Relaxed surfaces of Li4Mn2P3O12 (P-1)

Miller indices refer to the conventional cell with roughly a = 8.4 Å, b = 8.5 Å, c = 9.2 Å, alpha = 92.3°, beta = 115.5°, gamma = 119.1°. A slab's termination, or an adsorbate's site, needn't be the most stable one. Unless it was free, the lattice is the bulk crystal's, which may come from another functional.

A (001) slab (16 Li, 8 Mn, 48 O and 12 P atoms), relaxed in r2SCAN+U with the first 40 atoms held:
84
Lattice="8.2468 0 0 -0.162 14.6462 0 0 0 23.1043" pbc="T T F"
O 5.693 1.461 8.935
Li 1.562 2.544 8.948
O 4.192 3.949 8.864
O 1.489 8.784 8.935
Li 5.605 9.867 8.948
O -0.012 11.272 8.864
O 2.967 1.248 8.985
O 7.01 8.571 8.985
Li 1.171 6.903 9.316
Li 5.213 14.226 9.316
O 8.139 1.764 9.44
O 5.729 6.439 9.445
O 3.935 9.087 9.44
O 1.524 13.763 9.445
Li 5.966 4.491 9.53
O 2.932 6.063 9.48
Li 1.762 11.814 9.53
O 6.975 13.386 9.48
Mn 4.328 2.124 10.096
Mn 0.124 9.447 10.096
Mn 4.262 7.123 10.495
Mn 0.058 14.446 10.495
O 2.862 2.807 11.145
O 5.658 3.183 11.111
Li 2.624 4.755 11.061
O 6.904 10.13 11.145
O 1.454 10.506 11.111
Li 6.666 12.078 11.061
O 4.655 0.159 11.151
O 0.451 7.482 11.151
Li 7.42 2.343 11.275
Li 3.215 9.666 11.275
O 1.581 0.675 11.606
Li 7.028 6.702 11.642
O 5.623 7.999 11.606
Li 2.824 14.025 11.642
O 7.102 0.462 11.656
O 4.398 5.297 11.726
O 2.897 7.785 11.656
O 0.194 12.62 11.726
Mn 4.208 7.258 6.669
Mn 0.007 14.581 6.667
O 7.291 1.433 7.043
O 3.619 5.415 7.043
O 3.088 8.76 7.042
O 7.663 12.739 7.043
O 6.104 7.262 7.074
O 1.901 14.586 7.074
Li 5.274 4.14 7.251
Li 1.07 11.462 7.251
O 6.812 3.573 8.19
O 2.607 10.897 8.192
O 1.746 4.22 8.322
O 5.789 11.543 8.319
P 7.016 2.094 8.396
P 3.069 4.889 8.396
O 7.991 6.29 8.434
P 6.772 7.131 8.448
P 2.812 9.418 8.397
P 7.112 12.212 8.396
O 3.787 13.612 8.436
P 2.568 14.454 8.448
P 1.821 2.114 12.145
P 5.864 9.436 12.146
O 0.599 2.95 12.165
P 5.521 4.357 12.194
P 1.574 7.152 12.194
O 4.642 10.273 12.167
P 1.317 11.68 12.194
P 5.616 14.475 12.194
O 6.844 5.026 12.269
O 2.64 12.349 12.267
O 1.778 5.671 12.398
O 5.821 12.995 12.398
Li 3.317 5.108 13.338
Li 7.361 12.436 13.338
O 2.498 1.982 13.514
O 4.973 3.832 13.549
O 6.542 9.303 13.514
O 0.77 11.156 13.549
O 5.505 0.483 13.551
O 1.299 7.806 13.55
Mn 4.391 1.989 13.932
Mn 0.187 9.314 13.932

A (001) slab (16 Li, 8 Mn, 48 O and 12 P atoms), relaxed in r2SCAN+U with the first 22 atoms held:
84
Lattice="8.2468 0 0 -0.162 14.6462 0 0 0 23.1043" pbc="T T F"
Mn 4.208 7.258 6.671
Mn 0.007 14.581 6.67
O 7.291 1.433 7.046
O 3.619 5.415 7.046
O 3.088 8.76 7.045
O 7.663 12.739 7.046
O 6.104 7.262 7.077
O 1.901 14.586 7.076
Li 5.274 4.14 7.254
Li 1.07 11.462 7.254
O 6.812 3.573 8.193
O 2.607 10.897 8.194
O 1.746 4.22 8.325
O 5.789 11.543 8.322
P 7.016 2.094 8.399
P 3.069 4.889 8.399
O 7.991 6.29 8.437
P 2.812 9.418 8.399
P 7.112 12.212 8.398
O 3.787 13.612 8.439
P 6.772 7.131 8.451
P 2.568 14.454 8.451
O 2.98 1.255 8.945
O 4.165 3.917 8.886
O 7.022 8.578 8.944
O -0.04 11.24 8.886
O 5.707 1.456 8.989
O 1.503 8.779 8.988
Li 1.59 2.57 9.112
Li 5.632 9.893 9.111
O 8.145 1.79 9.42
O 2.958 6.095 9.423
O 5.751 6.423 9.396
Li 1.227 6.923 9.382
O 3.94 9.113 9.421
O 7 13.417 9.424
O 1.545 13.746 9.395
Li 5.27 14.246 9.382
Li 7.272 4.838 9.481
Li 3.065 12.163 9.483
Mn 4.268 2.168 10.029
Mn 0.063 9.492 10.028
Mn 4.363 7.057 10.498
Mn 0.158 14.38 10.497
O 2.7 2.751 11.011
O 6.742 10.075 11.01
Li 2.6 4.663 11.082
Li 6.641 11.986 11.082
Li 7.427 2.291 11.334
O 0.601 7.305 11.292
Li 3.222 9.614 11.333
O 4.643 14.629 11.293
O 5.447 2.83 11.457
O 6.931 4.815 11.517
O 1.242 10.153 11.457
O 2.725 12.139 11.517
O 4.423 5.189 11.554
O 0.218 12.511 11.554
O 7.239 0.393 11.669
O 1.714 0.515 11.66
O 3.035 7.716 11.669
O 5.756 7.839 11.66
Li 7.213 6.633 11.803
Li 3.008 13.956 11.806
P 5.594 4.31 11.994
P 1.389 11.633 11.994
P 1.909 1.985 12.173
P 5.951 9.309 12.173
P 1.748 7.08 12.305
P 5.79 14.404 12.306
O 0.625 2.703 12.372
O 4.667 10.027 12.371
O 1.993 5.611 12.578
O 6.035 12.934 12.578
O 2.833 1.925 13.386
Li 3.663 5.293 13.37
O 6.875 9.25 13.386
Li 7.705 12.615 13.37
O 5.377 4.16 13.527
O 1.173 11.482 13.527
O 5.71 0.494 13.625
Mn 4.776 2.197 13.628
O 1.504 7.816 13.624
Mn 0.572 9.52 13.628

A (001) slab with OH added as an adsorbate (1 H, 16 Li, 8 Mn, 49 O and 12 P atoms, net moment 1 μB), relaxed in r2SCAN+U with the first 22 atoms held:
86
Lattice="8.2468 0 0 -0.162 14.6462 0 0 0 23.1043" pbc="T T F"
Mn 4.208 7.258 6.671
Mn 0.007 14.581 6.67
O 7.291 1.433 7.046
O 3.619 5.415 7.046
O 3.088 8.76 7.045
O 7.663 12.739 7.046
O 6.104 7.262 7.077
O 1.901 14.586 7.076
Li 5.274 4.14 7.254
Li 1.07 11.462 7.254
O 6.812 3.573 8.193
O 2.607 10.897 8.194
O 1.746 4.22 8.325
O 5.789 11.543 8.322
P 7.016 2.094 8.399
P 3.069 4.889 8.399
O 7.991 6.29 8.437
P 2.812 9.418 8.399
P 7.112 12.212 8.398
O 3.787 13.612 8.439
P 6.772 7.131 8.451
P 2.568 14.454 8.451
Li 4.065 11.933 8.004
O 3.014 1.255 8.919
O 4.177 3.933 8.881
O 1.508 8.77 8.946
O -0.096 11.201 8.882
O 5.71 1.46 8.992
O 7.033 8.56 8.998
Li 1.598 2.577 9.129
Li 5.684 9.847 9.147
O 5.702 6.394 9.325
O 8.148 1.779 9.41
O 2.929 6.111 9.404
Li 1.211 6.927 9.368
O 3.972 9.139 9.386
O 7.002 13.394 9.434
O 1.555 13.804 9.44
Li 5.264 14.27 9.449
Li 7.14 4.88 9.519
Mn 4.273 2.194 10.03
Mn 0.129 9.44 10.082
Mn 4.308 7.035 10.436
Mn 0.147 14.383 10.546
O 2.7 2.786 10.974
O 6.87 9.979 11.224
Li 6.806 11.918 11.222
O 4.755 0.084 11.255
Li 7.383 2.307 11.323
Li 2.385 4.711 11.298
O 0.59 7.416 11.253
O 1.367 10.254 11.264
Li 2.927 13.902 11.356
O 5.431 2.894 11.465
O 5.717 7.749 11.498
Li 3.377 9.839 11.481
O 7.194 0.423 11.647
O 6.826 4.938 11.58
O 4.293 5.204 11.599
O 3.034 7.859 11.608
O 1.677 0.577 11.672
O 2.87 12.141 11.786
O 0.322 12.524 11.802
P 5.506 4.371 12.032
P 1.885 2.051 12.141
Li 7.274 6.692 12.071
P 1.517 11.588 12.083
P 6.028 9.074 12.225
O 0.619 2.833 12.258
P 1.733 7.354 12.297
P 5.727 14.434 12.267
O 5.963 12.961 12.482
O 4.858 9.856 12.685
O 1.943 5.926 12.773
O 7 8.552 13.328
O 2.761 2.059 13.385
Li 3.622 5.408 13.446
O 1.444 8.289 13.49
O 5.667 0.506 13.598
Mn 4.721 2.203 13.625
O 5.29 4.191 13.562
O 1.412 11.133 13.573
Li 7.505 12.593 13.55
Mn 0.202 9.697 13.774
H 6.335 10.649 14.414
O 7.253 10.954 14.435

A (001) slab with OH added as an adsorbate (1 H, 16 Li, 8 Mn, 49 O and 12 P atoms, net moment 1 μB), relaxed in r2SCAN+U with the first 22 atoms held:
86
Lattice="8.2468 0 0 -0.162 14.6462 0 0 0 23.1043" pbc="T T F"
Mn 4.208 7.258 6.671
Mn 0.007 14.581 6.67
O 7.291 1.433 7.046
O 3.619 5.415 7.046
O 3.088 8.76 7.045
O 7.663 12.739 7.046
O 6.104 7.262 7.077
O 1.901 14.586 7.076
Li 5.274 4.14 7.254
Li 1.07 11.462 7.254
O 6.812 3.573 8.193
O 2.607 10.897 8.194
O 1.746 4.22 8.325
O 5.789 11.543 8.322
P 7.016 2.094 8.399
P 3.069 4.889 8.399
O 7.991 6.29 8.437
P 2.812 9.418 8.399
P 7.112 12.212 8.398
O 3.787 13.612 8.439
P 6.772 7.131 8.451
P 2.568 14.454 8.451
Li 4.065 11.929 8.022
O 3.014 1.254 8.923
O 4.176 3.932 8.882
O -0.087 11.207 8.876
O 5.711 1.461 8.993
O 7.029 8.566 8.982
O 1.509 8.768 8.951
Li 1.599 2.578 9.131
Li 5.685 9.863 9.198
O 5.706 6.397 9.331
O 8.149 1.78 9.41
O 2.931 6.112 9.403
Li 1.214 6.921 9.366
O 3.971 9.143 9.388
O 7 13.39 9.439
O 1.55 13.805 9.435
Li 5.265 14.271 9.448
Li 7.142 4.879 9.517
Mn 4.273 2.194 10.033
Mn 0.113 9.443 10.067
Mn 4.308 7.043 10.434
Mn 0.146 14.389 10.541
O 2.699 2.785 10.979
O 6.818 9.995 11.164
Li 6.801 11.933 11.225
O 4.754 0.077 11.256
Li 7.386 2.312 11.329
Li 2.399 4.712 11.303
O 0.594 7.406 11.254
O 1.307 10.22 11.314
Li 2.928 13.888 11.346
O 5.43 2.893 11.468
O 5.712 7.75 11.509
Li 3.375 9.855 11.489
O 7.194 0.425 11.646
O 6.833 4.932 11.574
O 4.301 5.207 11.594
O 3.037 7.864 11.608
O 1.681 0.57 11.668
O 2.862 12.1 11.701
O 0.325 12.531 11.808
P 5.511 4.372 12.028
P 1.889 2.042 12.146
Li 7.273 6.695 12.052
P 1.513 11.583 12.072
P 6.027 9.091 12.207
O 0.621 2.818 12.274
P 1.738 7.353 12.296
P 5.727 14.439 12.27
O 5.965 12.967 12.495
O 4.858 9.862 12.692
O 1.956 5.926 12.774
O 7.032 8.592 13.286
O 2.77 2.038 13.385
Li 3.641 5.436 13.442
O 1.459 8.286 13.493
O 5.666 0.517 13.598
Mn 4.724 2.216 13.637
O 5.297 4.2 13.56
O 1.447 11.159 13.573
Li 7.516 12.61 13.554
Mn 0.238 9.714 13.762
H 6.371 10.654 14.412
O 7.286 10.967 14.43

A (001) slab (16 Li, 8 Mn, 48 O and 12 P atoms), relaxed in r2SCAN+U with the first 22 atoms held:
84
Lattice="8.2468 0 0 -0.162 14.6462 0 0 0 23.1043" pbc="T T F"
Mn 4.208 7.258 6.671
Mn 0.007 14.581 6.67
O 7.291 1.433 7.046
O 3.619 5.415 7.046
O 3.088 8.76 7.045
O 7.663 12.739 7.046
O 6.104 7.262 7.077
O 1.901 14.586 7.076
Li 5.274 4.14 7.254
Li 1.07 11.462 7.254
O 6.812 3.573 8.193
O 2.607 10.897 8.194
O 1.746 4.22 8.325
O 5.789 11.543 8.322
P 7.016 2.094 8.399
P 3.069 4.889 8.399
O 7.991 6.29 8.437
P 2.812 9.418 8.399
P 7.112 12.212 8.398
O 3.787 13.612 8.439
P 6.772 7.131 8.451
P 2.568 14.454 8.451
Li 4.071 11.933 7.983
O 3.018 1.259 8.907
O 4.169 3.927 8.887
O -0.079 11.215 8.878
O 5.711 1.459 8.992
O 7.04 8.572 8.964
O 1.514 8.8 9.007
Li 1.599 2.569 9.128
Li 5.685 9.868 9.239
O 8.148 1.78 9.412
O 2.943 6.106 9.409
O 5.731 6.422 9.374
Li 1.215 6.939 9.377
O 3.966 9.131 9.389
O 6.975 13.409 9.407
O 1.553 13.813 9.438
Li 5.258 14.278 9.436
Li 7.207 4.86 9.506
Mn 4.266 2.174 10.035
Mn 0.078 9.473 10.107
Mn 4.335 7.064 10.479
Mn 0.135 14.403 10.524
O 2.68 2.758 10.976
Li 2.552 4.676 11.046
O 6.734 10.053 11.058
Li 6.644 11.977 11.129
O 4.738 0.044 11.261
Li 7.378 2.294 11.326
O 0.553 7.397 11.284
Li 3.188 9.783 11.376
Li 2.903 13.877 11.41
O 5.43 2.856 11.458
O 6.88 4.866 11.547
O 1.203 10.212 11.534
O 7.173 0.403 11.646
O 4.366 5.193 11.554
O 2.997 7.775 11.615
O 5.713 7.815 11.626
O 0.178 12.566 11.597
O 1.68 0.552 11.688
Li 7.204 6.661 11.9
P 5.548 4.337 12.008
O 2.677 12.165 11.97
P 1.872 2.03 12.159
P 5.925 9.257 12.198
P 1.29 11.672 12.164
O 0.587 2.762 12.302
P 1.725 7.14 12.27
P 5.709 14.425 12.279
O 4.667 10.008 12.418
O 1.933 5.658 12.502
O 5.934 12.951 12.532
O 2.77 2.057 13.39
Li 3.551 5.24 13.355
O 6.836 9.091 13.405
Li 7.545 12.651 13.439
O 5.318 4.173 13.537
O 5.658 0.508 13.605
Mn 4.723 2.204 13.633
O 1.512 7.835 13.615
Mn 0.5 9.483 13.728
O 0.84 11.46 13.65

A (001) slab with O added as an adsorbate (16 Li, 8 Mn, 49 O and 12 P atoms), relaxed in r2SCAN+U with the first 22 atoms held:
85
Lattice="8.2468 0 0 -0.162 14.6462 0 0 0 23.1043" pbc="T T F"
Mn 4.208 7.258 6.671
Mn 0.007 14.581 6.67
O 7.291 1.433 7.046
O 3.619 5.415 7.046
O 3.088 8.76 7.045
O 7.663 12.739 7.046
O 6.104 7.262 7.077
O 1.901 14.586 7.076
Li 5.274 4.14 7.254
Li 1.07 11.462 7.254
O 6.812 3.573 8.193
O 2.607 10.897 8.194
O 1.746 4.22 8.325
O 5.789 11.543 8.322
P 7.016 2.094 8.399
P 3.069 4.889 8.399
O 7.991 6.29 8.437
P 2.812 9.418 8.399
P 7.112 12.212 8.398
O 3.787 13.612 8.439
P 6.772 7.131 8.451
P 2.568 14.454 8.451
Li 4.066 11.924 8.045
O 3.021 1.255 8.915
O 4.171 3.926 8.885
O -0.084 11.218 8.901
O 5.713 1.459 8.993
O 7.04 8.571 8.965
O 1.518 8.803 9.018
Li 1.602 2.57 9.123
Li 5.693 9.871 9.25
O 8.151 1.777 9.41
O 2.934 6.104 9.405
O 5.723 6.409 9.354
Li 1.209 6.937 9.375
O 3.971 9.139 9.386
O 6.986 13.41 9.416
O 1.543 13.822 9.431
Li 5.266 14.273 9.427
Li 7.164 4.878 9.521
Mn 4.272 2.181 10.038
Mn 0.076 9.435 10.141
Mn 4.322 7.046 10.464
Mn 0.128 14.422 10.516
O 2.684 2.759 10.976
Li 2.518 4.679 11.05
O 6.738 10.02 11.088
O 4.745 0.064 11.242
Li 6.735 11.937 11.179
Li 2.918 13.899 11.246
Li 7.375 2.309 11.339
O 0.533 7.432 11.278
Li 3.253 9.771 11.337
O 2.804 12.064 11.408
O 5.435 2.865 11.466
O 6.859 4.894 11.581
O 4.338 5.183 11.562
O 2.984 7.788 11.59
O 5.687 7.785 11.584
O 1.17 10.19 11.636
O 7.182 0.415 11.653
O 1.69 0.546 11.677
O 0.271 12.56 11.697
P 5.53 4.347 12.026
Li 7.207 6.69 12.003
P 1.487 11.684 11.979
P 1.881 2.024 12.157
P 5.924 9.199 12.212
O 0.595 2.756 12.303
P 1.713 7.176 12.263
P 5.708 14.427 12.261
O 1.899 5.688 12.49
O 4.688 9.971 12.471
O 5.947 12.954 12.489
O 2.776 2.047 13.388
Li 3.506 5.233 13.358
O 6.845 8.915 13.386
Li 7.543 12.772 13.485
O 5.648 0.491 13.595
Mn 4.729 2.198 13.65
O 5.29 4.173 13.552
O 1.512 7.871 13.605
O 1.701 11.72 13.583
Mn 0.451 9.482 13.845
O 0.384 11.428 14.226

A (001) slab with O added as an adsorbate (16 Li, 8 Mn, 49 O and 12 P atoms, net moment 2 μB), relaxed in r2SCAN+U with the first 22 atoms held:
85
Lattice="8.2468 0 0 -0.162 14.6462 0 0 0 23.1043" pbc="T T F"
Mn 4.208 7.258 6.671
Mn 0.007 14.581 6.67
O 7.291 1.433 7.046
O 3.619 5.415 7.046
O 3.088 8.76 7.045
O 7.663 12.739 7.046
O 6.104 7.262 7.077
O 1.901 14.586 7.076
Li 5.274 4.14 7.254
Li 1.07 11.462 7.254
O 6.812 3.573 8.193
O 2.607 10.897 8.194
O 1.746 4.22 8.325
O 5.789 11.543 8.322
P 7.016 2.094 8.399
P 3.069 4.889 8.399
O 7.991 6.29 8.437
P 2.812 9.418 8.399
P 7.112 12.212 8.398
O 3.787 13.612 8.439
P 6.772 7.131 8.451
P 2.568 14.454 8.451
Li 0.022 4.605 8.027
O 4.121 3.89 8.878
O 7.056 8.578 8.919
O -0.03 11.253 8.882
O 2.986 1.245 8.975
O 5.714 1.447 8.955
O 1.506 8.783 8.99
Li 5.642 9.901 9.129
Li 1.644 2.545 9.226
O 1.507 13.726 9.341
O 8.173 1.819 9.391
O 2.958 6.067 9.443
O 5.754 6.486 9.439
Li 1.221 6.95 9.438
O 3.944 9.102 9.411
O 6.978 13.432 9.407
Li 5.259 14.245 9.362
Li 2.946 12.201 9.518
Mn 0.067 9.512 10.034
Mn 4.31 2.12 10.066
Mn 0.112 14.372 10.446
Mn 4.345 7.068 10.543
O 6.737 10.101 10.981
O 2.757 2.693 11.129
Li 2.756 4.623 11.182
O 0.532 7.417 11.237
O 4.79 0.074 11.25
O 5.493 2.884 11.328
Li 7.118 6.573 11.322
Li 3.179 9.634 11.33
Li 6.463 12.033 11.272
Li 7.556 2.516 11.441
O 1.677 0.445 11.534
O 1.225 10.211 11.467
O 7.234 0.529 11.609
O 2.975 7.743 11.642
O 2.635 12.246 11.574
O 0.107 12.531 11.595
O 7.042 4.789 11.652
O 5.712 7.888 11.669
O 4.505 5.183 11.863
P 1.312 11.69 12.029
Li 3.054 14.018 12.024
P 5.718 4.252 12.075
P 5.926 9.361 12.149
P 1.967 1.817 12.199
P 1.661 7.113 12.25
P 5.936 0.004 12.288
O 4.658 10.133 12.281
O 1.881 5.634 12.449
O 0.775 2.578 12.622
O 5.995 13.217 12.746
O 2.974 1.375 13.296
O 6.812 9.349 13.385
Li 7.678 12.749 13.436
O 5.651 0.912 13.502
Li 3.356 5.262 13.544
O 5.745 3.806 13.573
O 1.44 7.818 13.587
Mn 0.519 9.531 13.636
O 1.096 11.514 13.56
Mn 4.494 2.379 13.811
O 3.536 3.648 14.604

A (001) slab with O2H added as an adsorbate (1 H, 16 Li, 8 Mn, 50 O and 12 P atoms, net moment 1 μB), relaxed in r2SCAN+U with the first 22 atoms held:
87
Lattice="8.2468 0 0 -0.162 14.6462 0 0 0 23.1043" pbc="T T F"
Mn 4.208 7.258 6.671
Mn 0.007 14.581 6.67
O 7.291 1.433 7.046
O 3.619 5.415 7.046
O 3.088 8.76 7.045
O 7.663 12.739 7.046
O 6.104 7.262 7.077
O 1.901 14.586 7.076
Li 5.274 4.14 7.254
Li 1.07 11.462 7.254
O 6.812 3.573 8.193
O 2.607 10.897 8.194
O 1.746 4.22 8.325
O 5.789 11.543 8.322
P 7.016 2.094 8.399
P 3.069 4.889 8.399
O 7.991 6.29 8.437
P 2.812 9.418 8.399
P 7.112 12.212 8.398
O 3.787 13.612 8.439
P 6.772 7.131 8.451
P 2.568 14.454 8.451
O 2.984 1.257 8.93
O 4.167 3.918 8.89
O 7.024 8.579 8.942
O -0.04 11.242 8.887
O 5.711 1.47 9.01
O 1.502 8.782 8.989
Li 1.595 2.568 9.107
Li 5.633 9.896 9.116
O 8.15 1.794 9.416
O 2.957 6.097 9.421
O 5.753 6.427 9.401
Li 1.229 6.931 9.374
O 3.94 9.109 9.42
O 6.999 13.422 9.416
O 1.544 13.751 9.396
Li 5.269 14.249 9.365
Li 7.287 4.828 9.457
Li 3.052 12.169 9.491
Mn 4.255 2.165 10.042
Mn 0.06 9.493 10.031
Mn 4.354 7.062 10.495
Mn 0.156 14.391 10.493
O 2.665 2.763 10.956
O 6.736 10.068 11.01
Li 2.581 4.675 11.078
Li 6.627 11.99 11.092
O 4.631 14.633 11.241
O 0.587 7.307 11.281
Li 3.208 9.617 11.338
Li 7.435 2.325 11.364
O 6.904 4.747 11.468
O 1.231 10.165 11.46
O 2.71 12.152 11.528
O 7.229 0.419 11.642
O 5.361 2.789 11.611
O 4.404 5.181 11.563
O 0.202 12.526 11.555
O 1.719 0.526 11.662
Li 7.195 6.601 11.733
O 3.021 7.718 11.664
O 5.747 7.83 11.661
Li 3.013 13.967 11.846
P 5.571 4.312 12.018
P 1.372 11.647 11.999
P 1.927 1.998 12.156
P 5.944 9.302 12.174
P 1.731 7.087 12.3
P 5.77 14.434 12.266
O 0.649 2.715 12.394
O 4.661 10.024 12.363
O 1.972 5.617 12.574
O 6.019 12.971 12.566
O 2.907 1.964 13.322
Li 3.619 5.282 13.407
O 6.862 9.241 13.388
Li 7.688 12.661 13.38
O 1.149 11.496 13.531
O 5.668 0.543 13.567
O 5.407 4.236 13.56
O 1.487 7.827 13.614
Mn 0.556 9.534 13.644
Mn 4.814 2.262 13.708
O 4.581 2.361 15.522
O 5.923 2.495 15.927
H 6.069 3.455 15.859

A (001) slab with O2H added as an adsorbate (1 H, 16 Li, 8 Mn, 50 O and 12 P atoms, net moment 1 μB), relaxed in r2SCAN+U with the first 22 atoms held:
87
Lattice="8.2468 0 0 -0.162 14.6462 0 0 0 23.1043" pbc="T T F"
Mn 4.208 7.258 6.671
Mn 0.007 14.581 6.67
O 7.291 1.433 7.046
O 3.619 5.415 7.046
O 3.088 8.76 7.045
O 7.663 12.739 7.046
O 6.104 7.262 7.077
O 1.901 14.586 7.076
Li 5.274 4.14 7.254
Li 1.07 11.462 7.254
O 6.812 3.573 8.193
O 2.607 10.897 8.194
O 1.746 4.22 8.325
O 5.789 11.543 8.322
P 7.016 2.094 8.399
P 3.069 4.889 8.399
O 7.991 6.29 8.437
P 2.812 9.418 8.399
P 7.112 12.212 8.398
O 3.787 13.612 8.439
P 6.772 7.131 8.451
P 2.568 14.454 8.451
Li 0.027 4.608 8.011
O 4.119 3.879 8.869
O 7.048 8.581 8.913
O -0.03 11.258 8.889
O 2.976 1.243 8.992
O 5.711 1.445 8.951
O 1.499 8.786 8.985
Li 5.63 9.895 9.129
Li 1.642 2.575 9.24
O 1.504 13.715 9.333
O 8.17 1.818 9.399
O 2.976 6.117 9.373
O 5.773 6.469 9.444
Li 1.237 6.942 9.42
O 3.933 9.11 9.42
O 6.975 13.438 9.402
Li 5.255 14.244 9.376
Li 2.945 12.191 9.511
Mn 0.059 9.503 10.029
Mn 4.317 2.137 10.051
Mn 0.105 14.337 10.44
Mn 4.332 6.985 10.546
O 6.729 10.078 10.99
O 2.781 2.611 11.21
Li 7.095 6.512 11.25
O 0.482 7.463 11.24
O 4.811 0.049 11.279
O 5.507 2.85 11.335
Li 3.188 9.576 11.303
Li 6.428 11.994 11.344
Li 7.593 2.518 11.449
O 1.223 10.183 11.481
O 1.679 0.356 11.56
O 7.253 0.521 11.624
O 2.936 7.676 11.633
O 2.63 12.22 11.572
O 0.098 12.499 11.6
O 7.118 4.712 11.675
O 4.596 5.188 11.732
O 5.696 7.854 11.658
Li 2.908 4.397 11.974
P 1.31 11.663 12.032
P 5.749 4.244 12.051
P 5.914 9.318 12.144
Li 3.104 13.95 12.067
P 2.012 1.69 12.237
P 1.612 7.097 12.224
P 5.956 0.012 12.316
O 4.649 10.098 12.287
O 1.703 5.61 12.451
O 0.83 2.467 12.73
O 6.018 13.236 12.811
O 3 1.244 13.348
O 6.804 9.306 13.383
O 5.673 0.951 13.514
Li 7.709 12.74 13.454
O 5.703 3.804 13.554
O 1.421 7.748 13.614
Mn 0.511 9.497 13.59
O 1.098 11.488 13.565
Mn 4.467 2.401 13.71
H 1.434 3.157 14.094
O 3.249 3.846 14.071
Li 2.066 5.452 14.269
O 2.017 3.565 14.801

A (001) slab with O2H added as an adsorbate (1 H, 16 Li, 8 Mn, 50 O and 12 P atoms, net moment 1 μB), relaxed in r2SCAN+U with the first 22 atoms held:
87
Lattice="8.2468 0 0 -0.162 14.6462 0 0 0 23.1043" pbc="T T F"
Mn 4.208 7.258 6.671
Mn 0.007 14.581 6.67
O 7.291 1.433 7.046
O 3.619 5.415 7.046
O 3.088 8.76 7.045
O 7.663 12.739 7.046
O 6.104 7.262 7.077
O 1.901 14.586 7.076
Li 5.274 4.14 7.254
Li 1.07 11.462 7.254
O 6.812 3.573 8.193
O 2.607 10.897 8.194
O 1.746 4.22 8.325
O 5.789 11.543 8.322
P 7.016 2.094 8.399
P 3.069 4.889 8.399
O 7.991 6.29 8.437
P 2.812 9.418 8.399
P 7.112 12.212 8.398
O 3.787 13.612 8.439
P 6.772 7.131 8.451
P 2.568 14.454 8.451
Li 0.023 4.608 8.011
O 4.118 3.885 8.875
O 7.056 8.578 8.921
O -0.029 11.255 8.881
O 2.99 1.243 8.981
O 5.714 1.445 8.953
O 1.506 8.783 8.991
Li 5.642 9.902 9.132
Li 1.645 2.54 9.202
O 1.502 13.723 9.333
O 8.176 1.821 9.389
O 2.956 6.068 9.439
O 5.756 6.482 9.437
Li 1.222 6.948 9.446
O 3.944 9.102 9.411
O 6.972 13.433 9.405
Li 5.254 14.244 9.371
Li 2.94 12.202 9.52
Mn 0.068 9.517 10.031
Mn 4.321 2.121 10.068
Mn 0.101 14.368 10.434
Mn 4.35 7.067 10.54
O 6.74 10.107 10.977
O 2.772 2.685 11.152
Li 2.755 4.622 11.204
O 4.798 0.085 11.26
O 5.517 2.898 11.312
Li 7.128 6.561 11.347
O 0.549 7.39 11.251
Li 3.179 9.628 11.331
Li 6.451 12.035 11.289
O 1.662 0.446 11.506
Li 7.571 2.531 11.476
O 1.228 10.216 11.462
O 7.242 0.54 11.612
O 2.63 12.259 11.577
O 0.1 12.531 11.591
O 7.056 4.779 11.729
O 2.988 7.74 11.65
O 5.724 7.891 11.67
O 4.518 5.21 11.794
P 1.309 11.694 12.027
P 5.701 4.258 12.078
P 5.931 9.365 12.145
Li 3.063 14.026 12.056
P 1.995 1.782 12.202
P 5.944 0.02 12.3
P 1.678 7.108 12.268
O 4.661 10.137 12.273
O 1.918 5.635 12.496
O 0.826 2.564 12.687
O 6.001 13.233 12.758
O 2.989 1.286 13.279
O 6.815 9.364 13.383
Li 7.678 12.745 13.444
O 5.675 0.936 13.51
Li 3.478 5.325 13.542
O 5.602 3.855 13.581
O 1.453 7.832 13.595
Mn 0.522 9.536 13.643
O 1.092 11.518 13.558
Mn 4.454 2.359 13.846
H 1.49 3.233 14.334
O 3.321 3.696 14.522
O 2.098 3.273 15.107
